Relaxed structures: Ga2SeTe2

Hydrostatic pressure was applied to Ga2SeTe2. The atoms and the lattice relaxed at each pressure.

Ga2SeTe2 (Imm2), relaxed in r2SCAN (our DFT code):
{"group": "Imm2", "cell": {"a": 4.149, "b": 12.218, "c": 5.97}, "sites": [["Ga", "4d", 0, 0.1549, 0.9994], ["Se", "2a", 0, 0, 0.2344], ["Te", "4d", 0, 0.3437, 0.2172]]}

Ga2SeTe2 (Imm2), relaxed in LDA (CP2K):
{"group": "Imm2", "cell": {"a": 4.086, "b": 12.006, "c": 5.751}, "sites": [["Ga", "4d", 0, 0.1546, 0.0007], ["Se", "2a", 0, 0, 0.2522], ["Te", "4d", 0, 0.3496, 0.207]]}

Ga2SeTe2 (Imm2), at 2 GPa, relaxed in r2SCAN (our DFT code):
{"group": "Imm2", "cell": {"a": 4.085, "b": 12.055, "c": 5.76}, "sites": [["Ga", "4d", 0, 0.154, 0.9993], ["Se", "2a", 0, 0, 0.7507], ["Te", "4d", 0, 0.3476, 0.7915]]}

Ga2SeTe2 (Imm2), at 2 GPa, relaxed in PBEsol (our DFT code):
{"group": "Imm2", "cell": {"a": 4.052, "b": 11.931, "c": 5.615}, "sites": [["Ga", "4d", 0, 0.1537, 0.0018], ["Se", "2a", 0, 0, 0.2642], ["Te", "4d", 0, 0.3522, 0.1999]]}

Ga2SeTe2 (Imm2), at 2 GPa, relaxed in LDA (CP2K):
{"group": "Imm2", "cell": {"a": 4.031, "b": 11.875, "c": 5.584}, "sites": [["Ga", "4d", 0, 0.154, 0.0018], ["Se", "2a", 0, 0, 0.2642], ["Te", "4d", 0, 0.3524, 0.1999]]}

Ga2SeTe2 (Imm2), at 4 GPa, relaxed in r2SCAN (our DFT code):
{"group": "Imm2", "cell": {"a": 4.035, "b": 11.933, "c": 5.622}, "sites": [["Ga", "4d", 0, 0.1536, 0.0016], ["Se", "2a", 0, 0, 0.2588], ["Te", "4d", 0, 0.3499, 0.2028]]}

Ga2SeTe2 (Imm2), at 4 GPa, relaxed in PBEsol (our DFT code):
{"group": "Imm2", "cell": {"a": 4.003, "b": 11.822, "c": 5.488}, "sites": [["Ga", "4d", 0, 0.1534, 0.9972], ["Se", "2a", 0, 0, 0.7272], ["Te", "4d", 0, 0.3543, 0.8054]]}

Ga2SeTe2 (Imm2), at 4 GPa, relaxed in LDA (CP2K):
{"group": "Imm2", "cell": {"a": 3.986, "b": 11.774, "c": 5.469}, "sites": [["Ga", "4d", 0, 0.1538, 0.9974], ["Se", "2a", 0, 0, 0.7281], ["Te", "4d", 0, 0.3542, 0.8048]]}

Ga2SeTe2 (Imm2), at 8 GPa, relaxed in r2SCAN (our DFT code):
{"group": "Imm2", "cell": {"a": 3.956, "b": 11.747, "c": 5.434}, "sites": [["Ga", "4d", 0, 0.1534, 0.997], ["Se", "2a", 0, 0, 0.7292], ["Te", "4d", 0, 0.3531, 0.8046]]}

Ga2SeTe2 (Imm2), at 8 GPa, relaxed in PBEsol (our DFT code):
{"group": "Imm2", "cell": {"a": 3.926, "b": 11.662, "c": 5.315}, "sites": [["Ga", "4d", 0, 0.1535, 0.0044], ["Se", "2a", 0, 0, 0.2833], ["Te", "4d", 0, 0.3568, 0.1878]]}

Ga2SeTe2 (Imm2), at 8 GPa, relaxed in LDA (CP2K):
{"group": "Imm2", "cell": {"a": 3.913, "b": 11.62, "c": 5.307}, "sites": [["Ga", "4d", 0, 0.1539, 0.004], ["Se", "2a", 0, 0, 0.2817], ["Te", "4d", 0, 0.3566, 0.189]]}
